Relaxed structures: I4/m Ti5Se4(100) on P42/mnm ZnSb2O6(101)

3 cells of Ti5Se4(100) on 2 of ZnSb2O6(101), with [010] along [010]; the film is strained by −0.5% and −3.3% in the plane and +2.1% along its normal. The learned potential PET-MAD placed the film on the substrate, for up to three pairs of terminations. DFT then relaxed up to 6 Å on each side of the interface, with the rest of the substrate held and the rest of the film rigid, and the same atoms of each slab alone.

The interface (120 O, 40 Sb, 36 Se, 45 Ti and 20 Zn atoms), relaxed in r2SCAN+rVV10:
261
Lattice="9.3351 0 0 0 10.4047 0 0 0 51.2" pbc="T T F"
O 4.125 0.26 6.771
O 8.793 0.26 6.771
O 1.108 3.724 6.931
O 5.776 3.724 6.931
Zn 0.16 2.076 7.175
Zn 4.827 2.076 7.175
O 3.808 7.934 8.123
O 8.476 7.934 8.123
O 3.279 2.698 8.341
O 7.947 2.698 8.341
Sb 4.586 9.723 8.346
Sb 9.254 9.723 8.346
Sb 2.13 4.41 8.383
Sb 6.797 4.41 8.383
O 1.391 6.194 8.388
O 6.059 6.194 8.388
O 1.143 0.91 8.52
O 5.811 0.91 8.52
O 3.724 5.131 9.366
O 8.392 5.131 9.366
Sb 4.66 6.895 9.594
Sb 9.328 6.895 9.594
O 0.959 8.677 9.712
O 5.626 8.677 9.712
O 3.366 10.377 9.703
O 8.034 10.377 9.703
Sb 2.384 1.681 9.803
Sb 7.052 1.681 9.803
O 1.4 3.418 9.907
O 6.067 3.418 9.907
O 3.275 7.452 10.965
O 7.943 7.452 10.965
O 3.745 2.321 11.055
O 8.413 2.321 11.055
Zn 4.654 4.18 11.134
Zn 9.322 4.18 11.134
Zn 2.319 9.288 11.11
Zn 6.987 9.288 11.11
O 0.921 5.992 11.156
O 5.588 5.992 11.156
O 1.42 0.755 11.26
O 6.088 0.755 11.26
O 3.21 4.779 12.391
O 7.878 4.779 12.391
O 3.774 9.972 12.414
O 8.441 9.972 12.414
Sb 0 1.361 12.498
Sb 4.668 1.361 12.498
Sb 2.334 6.563 12.498
Sb 7.001 6.563 12.498
O 0.93 3.102 12.664
O 5.598 3.102 12.664
O 1.404 8.304 12.664
O 6.071 8.304 12.664
O 3.264 2.036 13.729
O 7.931 2.036 13.729
O 3.737 7.238 13.729
O 8.405 7.238 13.729
Sb 2.334 3.777 13.896
Sb 7.001 3.777 13.896
Sb 0 8.979 13.896
Sb 4.668 8.979 13.896
O 0.885 0.365 13.987
O 5.552 0.365 13.987
O 1.449 5.567 13.987
O 6.117 5.567 13.987
O 3.737 4.361 15.173
O 8.405 4.361 15.173
O 3.264 9.564 15.173
O 7.931 9.564 15.173
Zn 2.334 1.015 15.283
Zn 7.001 1.015 15.283
Zn 0 6.217 15.283
Zn 4.668 6.217 15.283
O 1.404 2.87 15.392
O 6.071 2.87 15.392
O 0.93 8.073 15.392
O 5.598 8.073 15.392
O 3.783 1.665 16.578
O 8.45 1.665 16.578
O 3.218 6.867 16.578
O 7.886 6.867 16.578
Sb 0 3.455 16.669
Sb 4.668 3.455 16.669
Sb 2.334 8.657 16.669
Sb 7.001 8.657 16.669
O 0.93 5.196 16.836
O 5.598 5.196 16.836
O 1.404 10.398 16.836
O 6.071 10.398 16.836
O 3.264 4.13 17.901
O 7.931 4.13 17.901
O 3.737 9.332 17.901
O 8.405 9.332 17.901
Sb 0 0.668 18.068
Sb 4.668 0.668 18.068
Sb 2.334 5.871 18.068
Sb 7.001 5.871 18.068
O 0.885 2.458 18.159
O 5.552 2.458 18.159
O 1.449 7.661 18.159
O 6.117 7.661 18.159
O 3.264 1.253 19.345
O 7.931 1.253 19.345
O 3.737 6.455 19.345
O 8.405 6.455 19.345
Zn 2.334 3.109 19.454
Zn 7.001 3.109 19.454
Zn 0 8.311 19.454
Zn 4.668 8.311 19.454
O 1.404 4.964 19.563
O 6.071 4.964 19.563
O 0.93 10.166 19.563
O 5.598 10.166 19.563
O 3.783 3.759 20.749
O 8.45 3.759 20.749
O 3.218 8.961 20.749
O 7.886 8.961 20.749
Sb 2.334 0.346 20.841
Sb 7.001 0.346 20.841
Sb 0 5.549 20.841
Sb 4.668 5.549 20.841
O 1.404 2.087 21.007
O 6.071 2.087 21.007
O 0.93 7.29 21.007
O 5.598 7.29 21.007
O 3.737 1.021 22.072
O 8.405 1.021 22.072
O 3.264 6.224 22.072
O 7.931 6.224 22.072
Sb 0.002 2.764 22.234
Sb 4.676 2.766 22.226
Sb 6.995 7.97 22.219
O 0.9 4.545 22.318
O 5.56 4.554 22.305
Sb 2.334 7.978 22.264
O 6.099 9.749 22.314
O 1.446 9.765 22.33
O 7.943 3.349 23.495
O 8.365 8.561 23.509
Zn 4.621 0.016 23.646
Zn 9.245 0.028 23.644
O 3.342 3.408 23.611
Zn 2.343 5.229 23.621
Zn 7.059 5.19 23.583
O 3.741 8.533 23.59
O 5.604 1.827 23.655
O 0.947 1.867 23.742
O 1.399 7.033 23.734
O 6.072 7.027 23.706
O 7.898 0.718 25.044
Sb 2.304 2.519 25.017
Sb 6.938 2.476 24.982
O 5.962 4.225 25.009
O 8.405 5.888 24.985
Sb 9.287 7.671 25.01
O 1 9.367 24.995
O 3.155 0.731 25.086
O 1.364 4.243 25.125
Sb 4.851 7.703 25.063
O 5.68 9.463 25.12
O 3.87 5.929 25.384
O 8.135 3.215 26.295
O 5.853 1.655 26.356
O 3.537 8.438 26.36
O 8.126 8.477 26.36
Sb 2.194 9.946 26.423
Sb 9.268 4.795 26.452
O 0.927 6.855 26.482
Sb 6.824 10.301 26.545
O 5.898 6.864 26.576
O 1.353 1.816 26.662
O 3.368 3.272 26.665
Sb 5.188 4.908 26.69
Zn 2.707 6.726 26.878
Zn 7.304 7.564 27.877
Ti 2.431 2.45 28.018
O 3.642 6.11 28.403
O 3.357 1.022 28.574
O 7.754 6.17 29.14
Se 0.455 1.082 29.437
Se 1.115 8.101 29.392
O 7.381 8.953 29.37
Se 1.229 4.409 29.455
Ti 2.695 10.195 29.891
Ti 2.891 6.306 29.976
Ti 8.879 6.23 30.454
Ti 8.563 9.515 30.464
Ti 8.964 3.028 30.823
Se 4.066 8.189 31.311
Se 4.023 1.185 31.514
Se 4.115 4.677 31.484
Ti 1.434 1.185 31.89
Ti 1.518 4.535 32.015
Ti 1.479 8.144 31.994
Se 8.114 1.115 32.415
Se 8.188 4.698 32.501
Se 8.184 8.03 32.486
Ti 3.374 2.921 33.225
Ti 3.325 6.381 33.207
Ti 3.339 9.838 33.192
Ti 0.198 2.875 33.794
Ti 0.234 6.37 33.839
Ti 0.179 9.838 33.784
Se 5.657 2.916 34.29
Se 5.619 6.385 34.276
Se 5.629 9.834 34.283
Se 2.01 1.164 34.541
Se 2.022 4.637 34.601
Se 2.016 8.125 34.584
Ti 7.439 1.165 34.981
Ti 7.419 4.657 35.01
Ti 7.424 8.101 35.01
Ti 4.335 1.176 35.658
Ti 4.335 4.644 35.658
Ti 4.335 8.113 35.658
Se 8.79 2.906 36.333
Se 8.79 6.374 36.333
Se 8.79 9.842 36.333
Ti 6.166 2.907 36.889
Ti 6.166 6.375 36.889
Ti 6.166 9.843 36.889
Se 3.54 2.913 37.444
Se 3.54 6.381 37.444
Se 3.54 9.849 37.444
Ti 8 1.176 38.12
Ti 8 4.644 38.12
Ti 8 8.113 38.12
Ti 4.927 1.176 38.771
Ti 4.927 4.644 38.771
Ti 4.927 8.113 38.771
Se 0.965 1.173 39.182
Se 0.965 4.641 39.182
Se 0.965 8.109 39.182
Se 6.71 2.91 39.499
Se 6.71 6.379 39.499
Se 6.71 9.847 39.499
Ti 2.769 2.907 39.926
Ti 2.769 6.375 39.926
Ti 2.769 9.843 39.926
Ti 8.989 2.906 40.578
Ti 8.989 6.374 40.578
Ti 8.989 9.842 40.578
Se 4.185 1.172 41.26
Se 4.185 4.64 41.26
Se 4.185 8.108 41.26
Ti 1.522 1.171 41.776
Ti 1.522 4.639 41.776
Ti 1.522 8.107 41.776
Se 8.217 1.171 42.384
Se 8.217 4.639 42.384
Se 8.217 8.107 42.384
Ti 3.227 2.906 42.907
Ti 3.227 6.375 42.907
Ti 3.227 9.843 42.907
Ti 0.416 2.907 43.516
Ti 0.416 6.376 43.516
Ti 0.416 9.844 43.516
Se 2.073 1.172 44.441
Se 2.073 4.64 44.441
Se 2.073 8.108 44.441

The strained slab of I4/m Ti5Se4(100) alone (36 Se and 45 Ti atoms), relaxed in r2SCAN+rVV10:
81
Lattice="9.3351 0 0 0 10.4047 0 0 0 28.8" pbc="T T F"
Se 0.879 1.201 6.849
Se 0.881 4.67 6.848
Se 0.881 8.138 6.848
Ti 2.56 2.934 7.727
Ti 2.562 6.404 7.726
Ti 2.561 9.873 7.727
Ti 9.06 2.937 8.383
Ti 9.059 6.404 8.384
Ti 9.059 9.871 8.383
Se 4.075 1.202 8.885
Se 4.074 4.67 8.884
Se 4.075 8.139 8.884
Ti 1.441 1.201 9.486
Ti 1.441 4.67 9.486
Ti 1.441 8.137 9.486
Se 8.116 1.202 10.027
Se 8.115 4.67 10.028
Se 8.115 8.138 10.028
Ti 3.356 2.936 10.694
Ti 3.356 6.404 10.694
Ti 3.356 9.872 10.694
Ti 0.207 2.936 11.342
Ti 0.207 6.404 11.342
Ti 0.207 9.872 11.342
Se 5.622 2.937 11.793
Se 5.622 6.406 11.793
Se 5.622 9.874 11.793
Se 2.021 1.202 12.079
Se 2.021 4.67 12.078
Se 2.021 8.138 12.079
Ti 7.401 1.202 12.521
Ti 7.401 4.67 12.521
Ti 7.401 8.138 12.521
Ti 4.318 1.205 13.17
Ti 4.318 4.673 13.17
Ti 4.318 8.141 13.17
Se 8.773 2.934 13.846
Se 8.773 6.402 13.846
Se 8.773 9.871 13.846
Ti 6.149 2.935 14.401
Ti 6.149 6.404 14.401
Ti 6.149 9.872 14.401
Se 3.523 2.941 14.956
Se 3.523 6.409 14.956
Se 3.523 9.878 14.956
Ti 7.983 1.205 15.633
Ti 7.983 4.673 15.633
Ti 7.983 8.141 15.633
Ti 4.91 1.205 16.283
Ti 4.91 4.673 16.283
Ti 4.91 8.141 16.283
Se 0.948 1.201 16.694
Se 0.948 4.669 16.694
Se 0.948 8.137 16.694
Se 6.693 2.939 17.011
Se 6.693 6.407 17.011
Se 6.693 9.875 17.011
Ti 2.752 2.935 17.439
Ti 2.752 6.404 17.439
Ti 2.752 9.872 17.439
Ti 8.973 2.934 18.091
Ti 8.973 6.403 18.091
Ti 8.973 9.871 18.091
Se 4.168 1.2 18.773
Se 4.168 4.669 18.773
Se 4.168 8.137 18.773
Ti 1.505 1.199 19.289
Ti 1.505 4.667 19.289
Ti 1.505 8.135 19.289
Se 8.2 1.199 19.896
Se 8.2 4.668 19.896
Se 8.2 8.136 19.896
Ti 3.21 2.935 20.42
Ti 3.21 6.403 20.42
Ti 3.21 9.871 20.42
Ti 0.399 2.936 21.028
Ti 0.399 6.404 21.028
Ti 0.399 9.872 21.028
Se 2.056 1.2 21.953
Se 2.056 4.668 21.953
Se 2.056 8.137 21.953
